Relaxed crystal structures

NbMo2O8 (Cm), relaxed in r2SCAN:
{"group": "Cm", "cell": {"a": 20.324, "b": 3.758, "c": 3.99, "beta": 89.13}, "sites": [["Mo", "2a", 0, 0, 0.075], ["Nb", "2a", 0.1856, 0, 0.9388], ["Mo", "2a", 0.8176, 0, 0.0949], ["O", "2a", -0.0006, 0, 0.5022], ["O", "2a", 0.5016, 0, 0.0001], ["O", "2a", 0.0967, 0, -0.0061], ["O", "2a", 0.9056, 0, 0.0204], ["O", "2a", 0.193, 0, 0.4904], ["O", "2a", 0.8164, 0, 0.5218], ["O", "2a", 0.3024, 0, 0.0071], ["O", "2a", 0.7163, 0, 0.0052]]}

NbMo2O8 (Cm), relaxed in r2SCAN+U:
{"group": "Cm", "cell": {"a": 20.186, "b": 3.78, "c": 4.011, "beta": 89.36}, "sites": [["Mo", "2a", 0, 0, 0.075], ["Nb", "2a", 0.1867, 0, 0.9239], ["Mo", "2a", 0.8163, 0, 0.0937], ["O", "2a", 0.0011, 0, 0.4999], ["O", "2a", 0.5042, 0, 0.008], ["O", "2a", 0.0967, 0, -0.0153], ["O", "2a", 0.909, 0, 0.01], ["O", "2a", 0.1927, 0, 0.4797], ["O", "2a", 0.8177, 0, 0.5164], ["O", "2a", 0.2999, 0, -0.0049], ["O", "2a", 0.7159, 0, -0.0051]]}

Mn3NbO8 (Cmmm), relaxed in r2SCAN:
{"group": "Cmmm", "cell": {"a": 6.472, "b": 6.383, "c": 5.857}, "sites": [["Nb", "2a", 0, 0, 0], ["Mn", "2d", 0, 0, 0.5], ["Mn", "4l", 0, 0.5, 0.2583], ["O", "4g", 0.309, 0, 0], ["O", "4h", 0.3115, 0, 0.5], ["O", "8n", 0, 0.1996, 0.2563]]}

NbVMoO8 (Cm), relaxed in r2SCAN:
{"group": "Cm", "cell": {"a": 19.755, "b": 3.721, "c": 4.04, "beta": 89.38}, "sites": [["Mo", "2a", 0, 0, 0.08], ["Nb", "2a", 0.19, 0, 0.9141], ["V", "2a", 0.8171, 0, 0.0893], ["O", "2a", -0.0017, 0, 0.5009], ["O", "2a", 0.4959, 0, 0.0049], ["O", "2a", 0.0922, 0, -0.0049], ["O", "2a", 0.9027, 0, -0.0001], ["O", "2a", 0.1859, 0, 0.4775], ["O", "2a", 0.8145, 0, 0.4814], ["O", "2a", 0.2959, 0, -0.0004], ["O", "2a", 0.7151, 0, -0.0122]]}

NbVMoO8 (P1), relaxed in r2SCAN:
{"group": "P1", "cell": {"a": 9.953, "b": 3.778, "c": 4.026, "alpha": 89.82, "beta": 89.49, "gamma": 79.24}, "sites": [["Mo", "1a", 0, 0.03, 0.075], ["Nb", "1a", 0.3812, 0.7566, 0.9118], ["V", "1a", 0.6337, 0.1248, 0.0843], ["O", "1a", 0.9965, 0.0031, 0.4988], ["O", "1a", 0.9938, 0.4895, 0.003], ["O", "1a", 0.1846, 0.8685, 0.9897], ["O", "1a", 0.8068, 0.0525, -0.0075], ["O", "1a", 0.3739, 0.7584, 0.4732], ["O", "1a", 0.6296, 0.1307, 0.4776], ["O", "1a", 0.5935, 0.653, -0.0017], ["O", "1a", 0.4302, 0.2327, 0.9812]]}

Co2NbMoO8 (P1), relaxed in r2SCAN:
{"group": "P1", "cell": {"a": 6.391, "b": 3.829, "c": 6.497, "alpha": 89.84, "beta": 106.16, "gamma": 72.92}, "sites": [["Co", "1a", 0.4, 0.8, 0.315], ["Co", "1a", 0.5933, 0.2025, 0.6798], ["Nb", "1a", 0.2105, 0.8903, 0.7273], ["Mo", "1a", 0.7864, 0.1449, 0.2691], ["O", "1a", 0.2818, 0.8541, 0.0103], ["O", "1a", 0.7016, 0.1537, 0.9882], ["O", "1a", 0.5272, 0.7355, 0.6536], ["O", "1a", 0.5015, 0.2487, 0.3729], ["O", "1a", 0.0902, 0.9599, 0.3492], ["O", "1a", 0.8854, 0.0588, 0.6365], ["O", "1a", 0.755, 0.6299, 0.2948], ["O", "1a", 0.2791, 0.3574, 0.6856]]}

NbVMoO8 (P1), relaxed in r2SCAN+U:
{"group": "P1", "cell": {"a": 9.956, "b": 3.777, "c": 4.025, "alpha": 89.82, "beta": 89.5, "gamma": 79.23}, "sites": [["Mo", "1a", 0, 0.03, 0.075], ["Nb", "1a", 0.3812, 0.7588, 0.912], ["V", "1a", 0.6338, 0.1278, 0.0848], ["O", "1a", 0.9967, 0.003, 0.499], ["O", "1a", 0.9944, 0.4899, 0.0032], ["O", "1a", 0.185, 0.8695, 0.9895], ["O", "1a", 0.8072, 0.0539, -0.0073], ["O", "1a", 0.3743, 0.7604, 0.4733], ["O", "1a", 0.6298, 0.1331, 0.4782], ["O", "1a", 0.5938, 0.6548, -0.0011], ["O", "1a", 0.4306, 0.2345, 0.9814]]}
